Relaxed surfaces of In2Zr3Te6 (C2/m)

Miller indices refer to the conventional cell with roughly a = 7.0 Å, b = 12.0 Å, c = 8.7 Å, beta = 105.6°. A slab's termination, or an adsorbate's site, needn't be the most stable one. Unless it was free, the lattice is the bulk crystal's, which may come from another functional.

A (010) slab with OH added as an adsorbate (1 H, 8 In, 1 O, 24 Te and 12 Zr atoms), relaxed in RPBE with the first 33 atoms held:
46
Lattice="9.7678 0 0 -3.0141 12.3679 0 0 0 27.2095" pbc="T T F"
Te 6.396 0.45 5.864
Te 6.749 5.734 5.864
Zr 6.572 3.092 6.828
In 4.154 6.316 7.546
In 5.977 12.235 7.546
Te -1.896 8.959 8.203
Te 2.259 9.593 8.203
Te 4.247 2.982 8.343
Te 8.898 3.202 8.343
Zr 4.975 0.036 8.501
Zr 8.169 6.148 8.501
Te 7.033 0.168 10.326
In 1.688 3.092 10.332
Zr 6.572 3.092 10.291
Te 6.112 6.016 10.326
Te 0.642 6.352 10.326
Zr 0.181 9.276 10.291
In 5.065 9.276 10.332
Te -0.279 12.2 10.326
Zr 4.884 0 12.355
Te 4.441 2.925 12.355
Te 8.704 3.259 12.355
Zr -1.507 6.184 12.355
Te -1.95 9.109 12.355
Te 2.313 9.442 12.355
Te 7.033 0.168 14.384
In 1.688 3.092 14.378
Zr 6.572 3.092 14.419
Te 6.112 6.016 14.384
Te 0.642 6.352 14.384
Zr 0.181 9.276 14.419
In 5.065 9.276 14.378
Te -0.279 12.2 14.384
Zr 8.188 6.236 16.193
Zr 1.987 12.291 16.214
Te 4.309 2.892 16.474
Te -1.924 9.043 16.468
Te 2.27 9.496 16.474
Te 8.677 3.283 16.553
In 9.227 0.026 16.899
In 4.388 6.356 17.369
Zr 6.318 2.992 18.428
Te 6.668 0.15 18.654
Te 7.078 5.849 18.86
O 5.393 3.178 20.124
H 5.348 3.733 20.914

A (010) slab with OH added as an adsorbate (1 H, 8 In, 1 O, 24 Te and 12 Zr atoms), relaxed in RPBE with the first 33 atoms held:
46
Lattice="9.7678 0 0 -3.0141 12.3679 0 0 0 27.2095" pbc="T T F"
Te 6.396 0.45 5.864
Te 6.749 5.734 5.864
Zr 6.572 3.092 6.828
In 4.154 6.316 7.546
In 5.977 12.235 7.546
Te -1.896 8.959 8.203
Te 2.259 9.593 8.203
Te 4.247 2.982 8.343
Te 8.898 3.202 8.343
Zr 4.975 0.036 8.501
Zr 8.169 6.148 8.501
Te 7.033 0.168 10.326
In 1.688 3.092 10.332
Zr 6.572 3.092 10.291
Te 6.112 6.016 10.326
Te 0.642 6.352 10.326
Zr 0.181 9.276 10.291
In 5.065 9.276 10.332
Te -0.279 12.2 10.326
Zr 4.884 0 12.355
Te 4.441 2.925 12.355
Te 8.704 3.259 12.355
Zr -1.507 6.184 12.355
Te -1.95 9.109 12.355
Te 2.313 9.442 12.355
Te 7.033 0.168 14.384
In 1.688 3.092 14.378
Zr 6.572 3.092 14.419
Te 6.112 6.016 14.384
Te 0.642 6.352 14.384
Zr 0.181 9.276 14.419
In 5.065 9.276 14.378
Te -0.279 12.2 14.384
Zr 4.964 0.005 16.202
Te 4.23 2.929 16.344
Te 8.82 3.258 16.397
Te -2.033 9.125 16.397
Te 2.231 9.567 16.542
Zr -1.366 6.346 16.617
In 4.014 6.239 16.962
In 5.988 12.337 17.208
Zr 6.5 3.11 17.917
O 0.075 6.644 17.868
H 0.706 7.364 18.043
Te 6.366 0.459 18.86
Te 6.442 5.73 18.89

A (010) slab (8 In, 24 Te and 12 Zr atoms), relaxed in RPBE with the first 33 atoms held:
44
Lattice="9.7678 0 0 -3.0141 12.3679 0 0 0 27.2095" pbc="T T F"
Te 6.396 0.45 5.864
Te 6.749 5.734 5.864
Zr 6.572 3.092 6.828
In 4.154 6.316 7.546
In 5.977 12.235 7.546
Te -1.896 8.959 8.203
Te 2.259 9.593 8.203
Te 4.247 2.982 8.343
Te 8.898 3.202 8.343
Zr 4.975 0.036 8.501
Zr 8.169 6.148 8.501
Te 7.033 0.168 10.326
In 1.688 3.092 10.332
Zr 6.572 3.092 10.291
Te 6.112 6.016 10.326
Te 0.642 6.352 10.326
Zr 0.181 9.276 10.291
In 5.065 9.276 10.332
Te -0.279 12.2 10.326
Zr 4.884 0 12.355
Te 4.441 2.925 12.355
Te 8.704 3.259 12.355
Zr -1.507 6.184 12.355
Te -1.95 9.109 12.355
Te 2.313 9.442 12.355
Te 7.033 0.168 14.384
In 1.688 3.092 14.378
Zr 6.572 3.092 14.419
Te 6.112 6.016 14.384
Te 0.642 6.352 14.384
Zr 0.181 9.276 14.419
In 5.065 9.276 14.378
Te -0.279 12.2 14.384
Zr 4.972 0.037 16.207
Zr 8.172 6.148 16.211
Te 4.253 2.995 16.374
Te 8.891 3.2 16.371
Te -1.883 8.954 16.521
Te 2.263 9.597 16.506
In 4.195 6.321 17.172
In 5.964 12.222 17.178
Zr 6.574 3.09 17.899
Te 6.376 0.452 18.859
Te 6.776 5.724 18.871
